Relaxed structures from a DFT study of a free-standing (100) film of 6 cation layers cut from monoclinic (P21/c) ZrO2; with 2 HCl taken up on each face per 28 Å² cell

They can include metastable forms, forms that only their symmetry keeps from distorting, and reference structures, such as a clean host or a free molecule. Many lattices were held, and may come from another functional. Learned potentials proposed many of the starting structures, and made any amorphous part.

A film (4 Cl, 4 H, 24 O and 12 Zr atoms), relaxed in r2SCAN+rVV10:
44
Lattice="5.2336 0 0 0 5.2913 0 0 0 31" pbc="T T F"
Cl 3.003 0.706 7.023
Cl 4.858 3.351 7.022
H 0.303 0.672 7.638
H 2.322 3.319 7.638
O 0.557 0.865 8.553
O 2.07 3.511 8.553
Zr 2.441 0.251 9.319
Zr 0.186 2.896 9.318
O 3.855 1.593 10.192
O 4.007 4.239 10.191
O 1.356 1.652 10.701
O 1.273 4.298 10.701
Zr 5.04 0.334 11.568
Zr 2.824 2.979 11.568
O 4.438 2.159 12.584
O 3.427 4.805 12.584
O 0.812 0.266 13.352
O 1.819 2.912 13.351
Zr 0.219 2.098 14.368
Zr 2.414 4.744 14.368
O 3.888 0.75 15.237
O 3.978 3.396 15.236
O 1.362 0.866 15.762
O 1.271 3.512 15.763
Zr 2.836 2.163 16.631
Zr 5.031 4.809 16.631
O 4.437 1.351 17.647
O 3.43 3.997 17.648
O 1.821 2.106 18.414
O 0.811 4.751 18.415
Zr 0.208 1.285 19.432
Zr 2.425 3.93 19.432
O 3.974 2.613 20.298
O 3.891 5.259 20.298
O 1.391 0.026 20.808
O 1.239 2.672 20.808
Zr 2.804 1.369 21.681
Zr 5.06 4.015 21.681
O 4.688 0.757 22.446
O 3.175 3.404 22.445
H 4.941 0.952 23.36
H 2.92 3.599 23.359
Cl 2.241 0.919 23.978
Cl 0.387 3.564 23.978
